Relaxed point defects in C2Si2N6Zr5 (R-3m)

Each is one defect in a periodic cell, named by the atoms that it adds and removes. Nearby atoms may have rearranged, and its site needn't be the most stable one. Unless it was free, the lattice is the bulk crystal's, which may come from another functional.

Cu in place of one Zr atom (C14CuN42Si14Zr34), relaxed in r2SCAN:
105
Lattice="-8.0034 -2.7724 0 6.4027 -5.5449 0 17.6074 6.469 19.518" pbc="T T T"
C -3.202 -5.545 0.819
C -0.001 -5.545 0.818
C 3.2 -5.546 0.819
C -4.803 -2.773 0.82
C -1.601 -2.773 0.819
C 1.6 -2.773 0.82
C -0.001 0 0.819
Si -0.001 -7.393 1.45
Si -1.602 -4.621 1.45
Si 1.599 -4.621 1.45
Si 4.801 -4.621 1.449
Si -3.202 -1.849 1.45
Si -0.001 -1.848 1.449
Si 3.2 -1.849 1.451
N -1.601 -4.62 3.193
N 1.6 -4.623 3.193
N 4.798 -4.623 3.193
N 8.001 -4.621 3.193
N -3.201 -1.851 3.194
N -0.001 -1.846 3.193
N 3.2 -1.849 3.195
Zr -0.003 -3.695 4.364
Zr 3.202 -3.697 4.366
Zr 6.401 -3.701 4.365
Zr 9.606 -3.697 4.365
Zr -1.601 -0.925 4.361
Zr 1.599 -0.926 4.367
Zr 4.8 -0.923 4.367
N 3.195 -5.54 5.644
N 1.595 -2.766 5.644
N 4.796 -2.78 5.644
N 8.003 -2.774 5.639
N 0.005 0.001 5.643
N 3.209 0 5.645
N 6.4 -0.008 5.644
Zr 8.02 -4.616 7.035
Zr 6.397 -1.867 7.034
Zr 9.589 -1.836 7.036
Zr 4.796 -4.643 7.063
Zr 3.202 -1.849 7.055
Zr 4.822 0.933 7.069
Zr 7.985 0.935 7.063
N 11.149 -2.744 8.442
N 6.397 -0.061 8.442
N 0.052 0.028 8.436
N 4.802 -2.783 8.489
N 8.005 -2.771 8.485
N 3.214 0.003 8.489
N 9.598 0.01 8.489
Zr 6.389 -3.733 9.748
Zr 7.97 -0.875 9.742
Zr 9.672 -3.689 9.753
Zr 11.238 -0.973 9.759
Zr 4.832 -0.864 9.767
Zr 9.568 1.844 9.767
Cu 6.686 2.008 9.856
N 9.613 -1.854 11.027
N 6.408 -1.836 11.027
N 15.998 -1.85 11.028
N 11.207 0.923 11.031
N 12.8 -1.793 11.075
N 4.745 0.893 11.073
N 8.048 0.89 11.075
Zr 11.221 -2.787 12.453
Zr 6.402 0.021 12.453
Zr 9.616 -0.012 12.482
Zr 12.81 0.016 12.481
Zr 16.007 0.001 12.462
Zr 7.988 2.766 12.463
Zr 11.186 2.765 12.483
N 9.607 -1.855 13.872
N 12.806 -1.842 13.876
N 16 -1.847 13.875
N 8.007 0.919 13.875
N 11.205 0.922 13.878
N 14.409 0.931 13.873
N 12.797 3.694 13.875
Zr 11.206 -0.927 15.153
Zr 14.406 -0.926 15.152
Zr 17.607 -0.924 15.153
Zr 6.403 1.848 15.159
Zr 9.6 1.847 15.154
Zr 12.805 1.85 15.154
Zr 16.004 1.849 15.151
N 12.803 -0.001 16.326
N 16.006 0 16.324
N 19.208 -0.003 16.325
N 8.001 2.773 16.326
N 11.206 2.772 16.326
N 14.408 2.773 16.325
N 17.606 2.774 16.326
Si 12.804 0 18.069
Si 16.006 0 18.067
Si 19.207 -0.001 18.069
Si 11.204 2.772 18.069
Si 14.406 2.772 18.069
Si 17.607 2.772 18.068
Si 16.006 5.545 18.07
C 16.006 -1.848 18.699
C 14.405 0.924 18.699
C 17.606 0.924 18.699
C 20.807 0.924 18.7
C 12.804 3.696 18.7
C 16.006 3.696 18.7
C 19.207 3.696 18.7

Cu in place of one Si atom (C14CuN42Si13Zr35), relaxed in r2SCAN:
105
Lattice="-8.0034 -2.7724 0 6.4027 -5.5449 0 17.6074 6.469 19.518" pbc="T T T"
C 3.205 -5.419 0.728
C -4.907 -2.832 0.728
C -1.491 -2.833 0.728
C 0.006 -5.553 0.807
C -3.192 -5.535 0.807
C 1.603 -2.771 0.791
C -0.007 0.003 0.807
Si -0.002 -7.393 1.449
Si -1.595 -4.623 1.449
Si 1.598 -4.63 1.449
Si 4.807 -4.615 1.449
Si -0.004 -1.837 1.449
Si 3.216 -1.846 1.449
Cu -3.199 -1.847 1.476
N -1.59 -4.622 3.183
N 1.605 -4.613 3.182
N 4.803 -4.611 3.183
N 7.999 -4.625 3.183
N 0.007 -1.852 3.182
N 3.197 -1.849 3.182
N -3.199 -1.847 3.382
Zr 9.624 -3.707 4.345
Zr -1.617 -0.933 4.346
Zr 4.806 -0.901 4.345
Zr 0.005 -3.698 4.362
Zr 3.205 -3.692 4.362
Zr 6.405 -3.695 4.368
Zr 1.599 -0.923 4.362
N 1.603 -2.771 5.642
N 4.805 -2.775 5.647
N 8.002 -2.769 5.647
N 0.006 0.004 5.647
N 3.205 -5.531 5.656
N 3.193 -0.004 5.656
N 6.416 -0.005 5.656
Zr 4.806 -4.62 7.065
Zr 8.006 -4.618 7.064
Zr 0.003 -1.847 7.06
Zr 3.204 -1.848 7.06
Zr 6.404 -1.847 7.065
Zr 9.606 -1.846 7.06
Zr 4.804 0.926 7.07
N 4.803 -2.774 8.493
N 8.004 -2.769 8.493
N 11.206 -2.766 8.492
N 0.005 0.002 8.493
N 3.2 -0.002 8.492
N 6.41 0 8.492
N 9.606 0.001 8.494
Zr 6.405 -3.695 9.757
Zr 9.61 -3.697 9.755
Zr 4.804 -0.919 9.754
Zr 8.005 -0.924 9.756
Zr 11.208 -0.924 9.756
Zr 6.402 1.848 9.755
Zr 9.606 1.851 9.756
N 6.405 -1.847 11.039
N 9.606 -1.848 11.038
N 12.807 -1.847 11.039
N 16.008 -1.847 11.039
N 4.804 0.925 11.043
N 8.006 0.926 11.038
N 11.207 0.925 11.037
Zr 11.207 -2.772 12.474
Zr 6.405 0.002 12.474
Zr 9.606 0.001 12.474
Zr 12.808 0.001 12.474
Zr 16.009 0.001 12.474
Zr 8.005 2.773 12.475
Zr 11.207 2.774 12.473
N 9.606 -1.848 13.882
N 12.808 -1.849 13.884
N 16.009 -1.847 13.882
N 8.003 0.926 13.884
N 11.207 0.926 13.88
N 14.409 0.925 13.882
N 12.809 3.699 13.885
Zr 11.209 -0.924 15.142
Zr 14.41 -0.923 15.147
Zr 17.609 -0.921 15.148
Zr 9.604 1.849 15.142
Zr 16.008 1.848 15.147
Zr 12.808 1.852 15.143
Zr 6.405 1.849 15.158
N 12.807 0.005 16.325
N 16.009 0.002 16.331
N 19.208 0.003 16.335
N 8.009 2.775 16.334
N 11.203 2.772 16.326
N 14.408 2.771 16.335
N 17.614 2.772 16.325
Si 12.813 0.022 18.048
Si 11.187 2.768 18.048
Si 17.625 2.759 18.048
Si 16.009 0.001 18.061
Si 19.2 0.008 18.064
Si 14.408 2.762 18.065
Si 16.02 5.552 18.064
C 16.013 -1.843 18.709
C 14.41 0.921 18.709
C 17.604 0.926 18.709
C 20.809 0.926 18.724
C 12.808 3.696 18.724
C 16.011 3.7 18.723
C 19.211 3.698 18.716

Cu in place of one C atom (C13CuN42Si14Zr35), relaxed in r2SCAN:
105
Lattice="-8.0034 -2.7724 0 6.4027 -5.5449 0 17.6074 6.469 19.518" pbc="T T T"
Cu 0.002 0.001 0.626
C 3.191 -5.555 0.798
C -3.206 -5.526 0.8
C -0.001 -5.526 0.798
C -4.781 -2.774 0.8
C -1.609 -2.786 0.8
C 1.62 -2.777 0.798
Si -1.606 -4.638 1.465
Si 1.603 -4.619 1.467
Si -3.179 -1.845 1.465
Si 3.192 -1.831 1.465
Si 0.154 -7.305 1.567
Si 4.653 -4.531 1.567
Si 0.002 -2.022 1.567
N -1.597 -4.629 3.192
N 1.603 -4.619 3.191
N -3.19 -1.841 3.192
N 3.195 -1.843 3.192
N 4.773 -4.601 3.258
N 8.037 -4.601 3.258
N 0.003 -1.883 3.258
Zr -0.001 -3.721 4.42
Zr 3.184 -3.679 4.42
Zr 6.402 -3.692 4.411
Zr 9.631 -3.685 4.42
Zr -1.599 -0.927 4.411
Zr 1.608 -0.921 4.411
Zr 4.805 -0.923 4.38
N 3.211 -5.538 5.67
N 1.596 -2.767 5.67
N 4.802 -2.765 5.661
N 8.007 -2.778 5.67
N 0.003 0.002 5.661
N 3.211 0.002 5.661
N 6.402 -0.004 5.661
Zr 4.804 -4.618 7.066
Zr 8.007 -4.619 7.066
Zr 3.207 -1.845 7.067
Zr 6.402 -1.845 7.067
Zr 9.607 -1.847 7.072
Zr 4.805 0.922 7.067
Zr 8.006 0.925 7.066
N 4.804 -2.77 8.493
N 8.005 -2.77 8.494
N 11.207 -2.772 8.495
N 0.003 0.002 8.493
N 3.205 0.003 8.492
N 6.405 0 8.493
N 9.608 0.002 8.495
Zr 6.406 -3.695 9.771
Zr 9.605 -3.696 9.773
Zr 4.804 -0.923 9.771
Zr 8.006 -0.922 9.771
Zr 11.208 -0.923 9.772
Zr 9.606 1.85 9.771
Zr 6.406 1.851 9.77
N 6.404 -1.848 11.036
N 9.607 -1.846 11.037
N 12.807 -1.848 11.037
N 16.008 -1.847 11.037
N 4.805 0.926 11.036
N 8.006 0.925 11.036
N 11.207 0.925 11.037
Zr 11.206 -2.77 12.462
Zr 6.405 0.001 12.458
Zr 9.608 0.001 12.462
Zr 12.807 -0.001 12.462
Zr 16.01 0.001 12.462
Zr 8.005 2.774 12.463
Zr 11.206 2.772 12.463
N 9.609 -1.844 13.868
N 12.802 -1.846 13.869
N 16.009 -1.847 13.871
N 8.005 0.933 13.862
N 11.208 0.92 13.868
N 14.415 0.921 13.862
N 12.8 3.693 13.862
Zr 14.407 -0.925 15.136
Zr 17.608 -0.922 15.137
Zr 6.391 1.843 15.127
Zr 9.608 1.85 15.136
Zr 12.819 1.841 15.127
Zr 16.01 1.864 15.127
Zr 11.207 -0.923 15.151
N 12.812 -0.004 16.326
N 16.008 0.049 16.274
N 19.203 0 16.325
N 7.964 2.749 16.274
N 11.249 2.75 16.274
N 14.408 2.774 16.324
N 17.612 2.781 16.326
Si 16.007 0.019 18.006
Si 11.224 2.766 18.006
Si 15.994 5.535 18.006
Si 12.807 -0.001 18.057
Si 19.209 0.002 18.057
Si 14.408 2.774 18.055
Si 17.611 2.774 18.057
C 16.009 -1.847 18.353
C 14.399 0.925 18.7
C 17.613 0.925 18.698
C 20.81 0.928 18.698
C 12.812 3.706 18.7
C 16.014 3.69 18.7
C 19.208 3.695 18.698

Cu in place of one N atom (C14CuN41Si14Zr35), relaxed in r2SCAN:
105
Lattice="-8.0034 -2.7724 0 6.4027 -5.5449 0 17.6074 6.469 19.518" pbc="T T T"
C -1.545 -2.802 0.742
C -3.207 -5.551 0.814
C 0.004 -5.553 0.807
C 3.17 -5.498 0.796
C 6.389 -5.531 0.81
C -4.849 -2.774 0.793
C 1.619 -2.757 0.816
Si -3.322 -1.777 1.329
Si -0.022 -7.385 1.444
Si -1.596 -4.683 1.396
Si 0.058 -1.815 1.397
Si 1.577 -4.596 1.451
Si 4.791 -4.624 1.462
Si 3.215 -1.844 1.461
Cu -1.959 -2.561 2.747
N -1.623 -4.585 3.159
N 1.591 -4.633 3.189
N 4.793 -4.626 3.201
N 8.015 -4.605 3.182
N -0.038 -1.841 3.16
N 3.201 -1.83 3.201
Zr -0.001 -3.682 4.425
Zr 3.181 -3.704 4.367
Zr 6.397 -3.671 4.361
Zr 9.546 -3.661 4.408
Zr 1.594 -0.923 4.366
Zr 4.742 -0.996 4.53
Zr -1.561 -0.833 4.531
N 3.183 -5.522 5.664
N 1.595 -2.765 5.657
N 4.795 -2.788 5.68
N 8.022 -2.783 5.653
N 0.016 0.029 5.674
N 3.164 0.006 5.658
N 6.406 -0.001 5.706
Zr 4.798 -4.602 7.075
Zr 8 -4.621 7.06
Zr 3.183 -1.847 7.072
Zr 6.41 -1.846 7.075
Zr 9.607 -1.842 7.063
Zr 4.798 0.929 7.069
Zr 8.003 0.922 7.076
N 4.799 -2.761 8.494
N 8.002 -2.771 8.492
N 11.204 -2.77 8.492
N -0.008 0.006 8.494
N 3.196 0.007 8.491
N 6.395 0.003 8.497
N 9.597 0.004 8.489
Zr 6.398 -3.69 9.793
Zr 9.597 -3.692 9.786
Zr 4.797 -0.919 9.79
Zr 7.999 -0.918 9.789
Zr 11.197 -0.919 9.788
Zr 6.396 1.855 9.791
Zr 9.598 1.855 9.788
N 6.396 -1.84 11.054
N 9.598 -1.843 11.052
N 12.798 -1.841 11.053
N 16.002 -1.842 11.052
N 4.795 0.931 11.05
N 7.996 0.93 11.052
N 11.197 0.931 11.052
Zr 11.196 -2.765 12.476
Zr 6.395 0.007 12.476
Zr 9.596 0.007 12.475
Zr 12.797 0.007 12.474
Zr 15.999 0.008 12.475
Zr 7.995 2.78 12.475
Zr 11.196 2.78 12.475
N 9.594 -1.84 13.879
N 12.797 -1.84 13.879
N 15.996 -1.839 13.879
N 7.993 0.932 13.88
N 11.194 0.933 13.878
N 14.396 0.933 13.879
N 12.795 3.705 13.878
Zr 11.196 -0.915 15.15
Zr 14.395 -0.914 15.153
Zr 17.595 -0.915 15.152
Zr 6.392 1.856 15.152
Zr 9.593 1.857 15.151
Zr 12.793 1.857 15.152
Zr 15.997 1.856 15.154
N 12.794 0.011 16.324
N 15.996 0.009 16.326
N 19.197 0.009 16.319
N 7.991 2.785 16.321
N 11.191 2.78 16.323
N 14.392 2.778 16.321
N 17.603 2.779 16.32
Si 19.185 0.015 18.045
Si 14.385 2.777 18.049
Si 17.599 2.781 18.048
Si 15.992 5.565 18.048
Si 12.79 0.018 18.054
Si 15.99 0.009 18.055
Si 11.185 2.782 18.052
C 15.991 -1.835 18.688
C 14.389 0.931 18.692
C 17.591 0.934 18.686
C 20.788 0.943 18.679
C 12.782 3.707 18.677
C 15.991 3.709 18.653
C 19.197 3.709 18.692
